Relaxed structures: CsBaIrH6

In CsBaIrH6, one Ir atom in 8 was replaced by Ni, Pd or Sn. All runs used one cell of 72 atoms, in which the atoms and the lattice relaxed.

CsBaIrH6 (F-43m), relaxed in r2SCAN:
{"group": "F-43m", "cell": {"a": 8.378}, "sites": [["Ba", "4b", 0, 0, 0.5], ["Cs", "4a", 0, 0, 0], ["H", "24g", 0.0495, 0.25, 0.75], ["Ir", "4d", 0.25, 0.25, 0.75]]}

CsBaIrH6 (F-43m), relaxed in r2SCAN+rVV10:
{"group": "F-43m", "cell": {"a": 8.311}, "sites": [["Ba", "4b", 0, 0, 0.5], ["Cs", "4a", 0, 0, 0], ["H", "24g", 0.0478, 0.25, 0.75], ["Ir", "4d", 0.25, 0.25, 0.75]]}

Ni substituting for Ir in CsBaIrH6 (F-43m), 1 in 8, spin-polarized, relaxed in r2SCAN:
{"group": "F-43m", "cell": {"a": 16.716}, "sites": [["Ba", "16e", 0.1244, 0.1244, 0.8756], ["Ba", "16e", 0.1251, 0.1251, 0.3749], ["Cs", "16e", 0.1252, 0.1252, 0.1252], ["Cs", "16e", 0.1264, 0.1264, 0.6264], ["H", "24f", 0, 0, 0.1495], ["H", "24f", 0, 0, 0.3504], ["H", "24g", 0.1495, 0.25, 0.25], ["H", "24g", 0.1568, 0.25, 0.75], ["H", "96i", 0.0001, 0.1005, 0.75], ["Ir", "4c", 0.25, 0.25, 0.25], ["Ir", "24f", 0, 0, 0.25], ["Ni", "4d", 0.25, 0.25, 0.75]]}

Ni substituting for Ir in CsBaIrH6 (F-43m), 1 in 8, spin-polarized, relaxed in PBEsol:
{"group": "F-43m", "cell": {"a": 16.5}, "sites": [["Ba", "16e", 0.1239, 0.1239, 0.8761], ["Ba", "16e", 0.1252, 0.1252, 0.3748], ["Cs", "16e", 0.1253, 0.1253, 0.1253], ["Cs", "16e", 0.1263, 0.1263, 0.6263], ["H", "24f", 0, 0, 0.1479], ["H", "24f", 0, 0, 0.3518], ["H", "24g", 0.1481, 0.25, 0.25], ["H", "24g", 0.1561, 0.25, 0.75], ["H", "96i", 0.0001, 0.102, 0.75], ["Ir", "4c", 0.25, 0.25, 0.25], ["Ir", "24f", 0, 0, 0.2499], ["Ni", "4d", 0.25, 0.25, 0.75]]}

Ni substituting for Ir in CsBaIrH6 (F-43m), 1 in 8, spin-polarized, relaxed in r2SCAN+rVV10:
{"group": "F-43m", "cell": {"a": 16.584}, "sites": [["Ba", "16e", 0.1244, 0.1244, 0.8756], ["Ba", "16e", 0.1251, 0.1251, 0.3749], ["Cs", "16e", 0.1252, 0.1252, 0.1252], ["Cs", "16e", 0.1263, 0.1263, 0.6263], ["H", "24f", 0, 0, 0.1487], ["H", "24f", 0, 0, 0.3513], ["H", "24g", 0.1487, 0.25, 0.25], ["H", "24g", 0.1561, 0.25, 0.75], ["H", "96i", 0.0001, 0.1013, 0.7499], ["Ir", "4c", 0.25, 0.25, 0.25], ["Ir", "24f", 0, 0, 0.2501], ["Ni", "4d", 0.25, 0.25, 0.75]]}

Pd substituting for Ir in CsBaIrH6 (F-43m), 1 in 8, spin-polarized, relaxed in r2SCAN:
{"group": "F-43m", "cell": {"a": 16.77}, "sites": [["Ba", "16e", 0.1222, 0.1222, 0.8778], ["Ba", "16e", 0.1255, 0.1255, 0.3745], ["Cs", "16e", 0.1247, 0.1247, 0.6247], ["Cs", "16e", 0.1256, 0.1256, 0.1256], ["H", "24f", 0, 0, 0.1492], ["H", "24f", 0, 0, 0.3496], ["H", "24g", 0.1499, 0.25, 0.25], ["H", "24g", 0.1501, 0.25, 0.75], ["H", "96i", 0.0001, 0.1002, 0.7503], ["Ir", "4c", 0.25, 0.25, 0.25], ["Ir", "24f", 0, 0, 0.2496], ["Pd", "4d", 0.25, 0.25, 0.75]]}

Pd substituting for Ir in CsBaIrH6 (F-43m), 1 in 8, spin-polarized, relaxed in PBEsol:
{"group": "F-43m", "cell": {"a": 16.55}, "sites": [["Ba", "16e", 0.1218, 0.1218, 0.8782], ["Ba", "16e", 0.1257, 0.1257, 0.3743], ["Cs", "16e", 0.1246, 0.1246, 0.6246], ["Cs", "16e", 0.1256, 0.1256, 0.1256], ["H", "24f", 0, 0, 0.1476], ["H", "24f", 0, 0, 0.3509], ["H", "24g", 0.1484, 0.25, 0.25], ["H", "24g", 0.1492, 0.25, 0.75], ["H", "96i", 0.0001, 0.1017, 0.7504], ["Ir", "4c", 0.25, 0.25, 0.25], ["Ir", "24f", 0, 0, 0.2495], ["Pd", "4d", 0.25, 0.25, 0.75]]}

Pd substituting for Ir in CsBaIrH6 (F-43m), 1 in 8, spin-polarized, relaxed in r2SCAN+rVV10:
{"group": "F-43m", "cell": {"a": 16.635}, "sites": [["Ba", "16e", 0.1224, 0.1224, 0.8776], ["Ba", "16e", 0.1255, 0.1255, 0.3745], ["Cs", "16e", 0.1247, 0.1247, 0.6247], ["Cs", "16e", 0.1255, 0.1255, 0.1255], ["H", "24f", 0, 0, 0.1484], ["H", "24f", 0, 0, 0.3505], ["H", "24g", 0.149, 0.25, 0.25], ["H", "24g", 0.1493, 0.25, 0.75], ["H", "96i", 0.0001, 0.1011, 0.7502], ["Ir", "4c", 0.25, 0.25, 0.25], ["Ir", "24f", 0, 0, 0.2496], ["Pd", "4d", 0.25, 0.25, 0.75]]}

Sn substituting for Ir in CsBaIrH6 (F-43m), 1 in 8, spin-polarized, relaxed in r2SCAN:
{"group": "F-43m", "cell": {"a": 16.819}, "sites": [["Ba", "16e", 0.113, 0.113, 0.887], ["Ba", "16e", 0.1246, 0.1246, 0.3754], ["Cs", "16e", 0.1251, 0.1251, 0.6251], ["Cs", "16e", 0.1258, 0.1258, 0.1258], ["H", "24f", 0, 0, 0.1511], ["H", "24f", 0, 0, 0.3513], ["H", "24g", 0.1389, 0.25, 0.75], ["H", "24g", 0.1501, 0.25, 0.25], ["H", "96i", 0.0002, 0.0999, 0.2509], ["Ir", "4c", 0.25, 0.25, 0.25], ["Ir", "24f", 0, 0, 0.2513], ["Sn", "4d", 0.25, 0.25, 0.75]]}

Sn substituting for Ir in CsBaIrH6 (F-43m), 1 in 8, spin-polarized, relaxed in PBEsol:
{"group": "F-43m", "cell": {"a": 16.57}, "sites": [["Ba", "16e", 0.1143, 0.1143, 0.8857], ["Ba", "16e", 0.1248, 0.1248, 0.3752], ["Cs", "16e", 0.125, 0.125, 0.625], ["Cs", "16e", 0.1258, 0.1258, 0.1258], ["H", "24f", 0, 0, 0.1488], ["H", "24f", 0, 0, 0.3524], ["H", "24g", 0.1367, 0.25, 0.75], ["H", "24g", 0.1485, 0.25, 0.25], ["H", "96i", 0.0001, 0.1015, 0.2505], ["Ir", "4c", 0.25, 0.25, 0.25], ["Ir", "24f", 0, 0, 0.2508], ["Sn", "4d", 0.25, 0.25, 0.75]]}

Sn substituting for Ir in CsBaIrH6 (F-43m), 1 in 8, spin-polarized, relaxed in r2SCAN+rVV10:
{"group": "F-43m", "cell": {"a": 16.67}, "sites": [["Ba", "16e", 0.1142, 0.1142, 0.8858], ["Ba", "16e", 0.1248, 0.1248, 0.3752], ["Cs", "16e", 0.1248, 0.1248, 0.6248], ["Cs", "16e", 0.1257, 0.1257, 0.1257], ["H", "24f", 0, 0, 0.1501], ["H", "24f", 0, 0, 0.3522], ["H", "24g", 0.1379, 0.25, 0.75], ["H", "24g", 0.1492, 0.25, 0.25], ["H", "96i", 0.0001, 0.1008, 0.2508], ["Ir", "4c", 0.25, 0.25, 0.25], ["Ir", "24f", 0, 0, 0.2512], ["Sn", "4d", 0.25, 0.25, 0.75]]}
